Relaxed structures: P213 RhSi(100) on R3m RbIO3(11-20)

4 cells of RhSi(100) on 3 of RbIO3(11-20), with [011] along [1-102]; the film is strained by +1.3% and −4.4% in the plane and +2.3% along its normal. The learned potential PET-MAD placed the film on the substrate, for up to three pairs of terminations. DFT then relaxed up to 6 Å on each side of the interface, with the rest of the substrate held and the rest of the film rigid, and the same atoms of each slab alone.

The interface (18 I, 54 O, 18 Rb, 40 Rh and 40 Si atoms), relaxed in r2SCAN+rVV10:
170
Lattice="0.0132 6.3239 0 -13.4051 0 0 0 0 44.8" pbc="T T F"
O -11.13 1.741 7.242
O -6.661 1.741 7.242
O -2.193 1.741 7.242
I -11.078 0.272 8.302
I -6.609 0.272 8.302
I -2.141 0.272 8.302
O -9.267 6.238 8.367
O -4.798 6.238 8.367
O -0.33 6.238 8.367
Rb -13.37 3.224 8.451
Rb -8.902 3.224 8.451
Rb -4.433 3.224 8.451
O -11.31 1.084 9.922
O -6.841 1.084 9.922
O -2.373 1.084 9.922
O -11.241 4.351 10.092
O -6.773 4.351 10.092
O -2.305 4.351 10.092
O -9.286 2.99 11.524
O -4.817 2.99 11.524
O -0.349 2.99 11.524
I -11.108 3.216 11.525
I -6.64 3.216 11.525
I -2.171 3.216 11.525
Rb -8.954 6.262 11.536
Rb -4.486 6.262 11.536
Rb -0.017 6.262 11.536
O -11.255 4.411 12.909
O -6.787 4.411 12.909
O -2.319 4.411 12.909
O -11.262 1.249 13.308
O -6.794 1.249 13.308
O -2.325 1.249 13.308
I -11.115 0.079 14.687
I -6.647 0.079 14.687
I -2.178 0.079 14.687
Rb -8.929 3.163 14.687
Rb -4.461 3.163 14.687
Rb 0.007 3.163 14.687
O -9.299 6.191 14.687
O -4.831 6.191 14.687
O -0.363 6.191 14.687
O -11.262 1.249 16.067
O -6.794 1.249 16.067
O -2.325 1.249 16.067
O -11.255 4.411 16.465
O -6.787 4.411 16.465
O -2.319 4.411 16.465
Rb -8.936 0.001 17.844
Rb -4.468 0.001 17.844
Rb 0.001 0.001 17.844
O -9.306 3.029 17.844
O -4.838 3.029 17.844
O -0.369 3.029 17.844
I -11.108 3.241 17.844
I -6.64 3.241 17.844
I -2.172 3.241 17.844
O -11.255 4.411 19.224
O -6.787 4.411 19.224
O -2.319 4.411 19.224
O -11.262 1.249 19.622
O -6.794 1.249 19.622
O -2.325 1.249 19.622
I -11.056 0.135 21.038
I -6.614 0.091 21.021
Rb -4.519 3.189 21.027
Rb -0.054 3.22 21.027
O -9.257 6.136 20.961
O -4.788 6.238 21.011
I -2.18 0.143 21.053
Rb -8.828 3.178 21.066
O -0.348 6.236 21.061
O -11.065 1.394 22.338
O -6.783 1.286 22.367
O -2.298 1.377 22.376
O -2.615 4.435 22.783
O -6.694 4.355 22.873
O -10.87 4.665 23.683
Rb -13.258 0.52 23.916
Rb -8.801 0.186 24.125
O -0.319 3.661 24.079
Rb -4.512 0.523 24.156
I -2.085 3.975 24.447
I -6.62 3.564 24.58
I -11.258 3.335 24.908
O -4.748 3.711 25.01
O -2.04 5.658 25.129
O -9.364 2.824 25.41
O -6.559 0.119 26.004
O -11.941 0.334 26.297
Si -9.302 2.591 27.144
Rh -1.666 0.417 27.343
Rh -4.873 3.563 27.268
Si -12.816 5.734 27.291
Si -5.933 5.701 27.315
Rh -8.275 0.457 27.386
Rh -11.682 3.668 27.383
Si -2.658 2.531 27.461
Si -13.333 2.035 28.139
Si -9.898 5.191 28.106
Si -3.292 5.157 28.1
Rh -10.929 1.061 28.165
Si -6.606 2.047 28.157
Rh -7.657 4.151 28.243
Rh -4.35 0.952 28.293
Rh -1.008 4.14 28.269
Rh -13.349 0.065 29.63
Si -8.938 0.98 29.638
Si -2.236 0.977 29.645
Rh -10.014 3.217 29.619
Si -5.584 4.134 29.638
Rh -6.629 0.035 29.688
Rh -3.324 3.212 29.675
Si -12.311 4.16 29.698
Si -11.672 1.607 30.493
Si -8.326 4.758 30.511
Si -1.626 4.763 30.545
Si -4.989 1.589 30.565
Rh -7.314 2.575 30.595
Rh -0.616 2.579 30.604
Rh -3.937 5.734 30.609
Rh -10.638 5.751 30.581
Rh -8.329 0.392 32.02
Rh -1.618 0.394 32.031
Si -9.4 2.618 32.029
Rh -11.675 3.554 32.027
Rh -4.974 3.558 32.042
Si -12.731 5.777 32.033
Si -2.691 2.61 32.053
Si -6.034 5.767 32.054
Rh -11.044 1.009 32.942
Rh -4.342 1.009 32.942
Si -13.344 2.001 32.924
Si -6.642 2.001 32.924
Rh -7.687 4.171 32.942
Rh -0.984 4.171 32.942
Si -9.986 5.162 32.924
Si -3.284 5.162 32.924
Rh -13.371 0.016 34.403
Rh -6.668 0.016 34.403
Si -8.948 0.984 34.422
Si -2.245 0.984 34.422
Rh -10.013 3.178 34.403
Rh -3.31 3.178 34.403
Si -12.292 4.146 34.422
Si -5.59 4.146 34.422
Si -11.704 1.594 35.309
Si -5.001 1.594 35.309
Rh -7.284 2.585 35.262
Rh -0.582 2.585 35.262
Si -8.346 4.756 35.309
Si -1.643 4.756 35.309
Rh -10.629 5.747 35.262
Rh -3.926 5.747 35.262
Rh -8.329 0.436 36.742
Rh -1.627 0.436 36.742
Rh -11.674 3.598 36.742
Rh -4.971 3.598 36.742
Si -9.458 2.605 36.866
Si -2.755 2.605 36.866
Si -12.802 5.767 36.866
Si -6.1 5.767 36.866
Rh -11.084 0.928 37.562
Rh -4.381 0.928 37.562
Si -13.277 1.939 37.581
Si -6.575 1.939 37.581
Rh -7.726 4.09 37.562
Rh -1.024 4.09 37.562
Si -9.92 5.101 37.581
Si -3.217 5.101 37.581

The strained slab of P213 RhSi(100) alone (40 Rh and 40 Si atoms), relaxed in r2SCAN+rVV10:
80
Lattice="0.0132 6.3239 0 -13.4051 0 0 0 0 24" pbc="T T F"
Rh -8.263 0.435 6.895
Rh -1.561 0.435 6.895
Si -9.363 2.542 6.914
Si -2.661 2.542 6.914
Rh -11.608 3.597 6.895
Rh -4.905 3.597 6.895
Si -12.708 5.703 6.914
Si -6.005 5.703 6.914
Si -13.249 1.974 7.614
Si -6.546 1.974 7.613
Si -9.891 5.136 7.614
Si -3.189 5.136 7.613
Rh -11.005 0.937 7.752
Rh -4.303 0.937 7.752
Rh -7.648 4.099 7.752
Rh -0.945 4.099 7.752
Rh -13.324 0.008 9.21
Rh -6.621 0.008 9.21
Si -8.902 0.967 9.172
Si -2.199 0.967 9.172
Rh -9.966 3.17 9.21
Rh -3.263 3.17 9.21
Si -12.247 4.129 9.172
Si -5.544 4.129 9.172
Si -11.649 1.573 10.052
Si -4.946 1.573 10.052
Rh -7.247 2.56 10.097
Rh -0.544 2.56 10.097
Si -8.291 4.735 10.052
Si -1.589 4.735 10.052
Rh -10.591 5.721 10.097
Rh -3.889 5.721 10.097
Rh -8.287 0.378 11.559
Rh -1.584 0.378 11.559
Si -9.344 2.583 11.566
Si -2.642 2.583 11.566
Rh -11.632 3.54 11.559
Rh -4.929 3.54 11.559
Si -12.689 5.745 11.566
Si -5.987 5.745 11.566
Si -13.301 1.974 12.438
Si -6.598 1.974 12.438
Si -9.943 5.136 12.438
Si -3.24 5.136 12.438
Rh -11.001 0.983 12.456
Rh -4.298 0.983 12.456
Rh -7.643 4.145 12.456
Rh -0.941 4.145 12.456
Si -8.904 0.958 13.936
Si -2.202 0.958 13.936
Rh -9.969 3.151 13.916
Rh -3.267 3.151 13.916
Si -12.249 4.12 13.936
Si -5.546 4.12 13.936
Rh -13.314 6.314 13.916
Rh -6.611 6.314 13.916
Si -11.66 1.568 14.822
Si -4.958 1.568 14.822
Rh -7.241 2.559 14.775
Rh -0.538 2.559 14.775
Si -8.302 4.73 14.822
Si -1.6 4.73 14.822
Rh -10.585 5.721 14.775
Rh -3.883 5.721 14.775
Rh -8.286 0.409 16.255
Rh -1.583 0.409 16.255
Rh -11.63 3.571 16.255
Rh -4.928 3.571 16.255
Si -9.414 2.578 16.38
Si -2.712 2.578 16.38
Si -12.759 5.74 16.38
Si -6.056 5.74 16.38
Rh -11.04 0.902 17.076
Rh -4.338 0.902 17.076
Si -13.234 1.913 17.095
Si -6.531 1.913 17.095
Rh -7.682 4.064 17.076
Rh -0.98 4.064 17.076
Si -9.876 5.074 17.095
Si -3.174 5.074 17.095
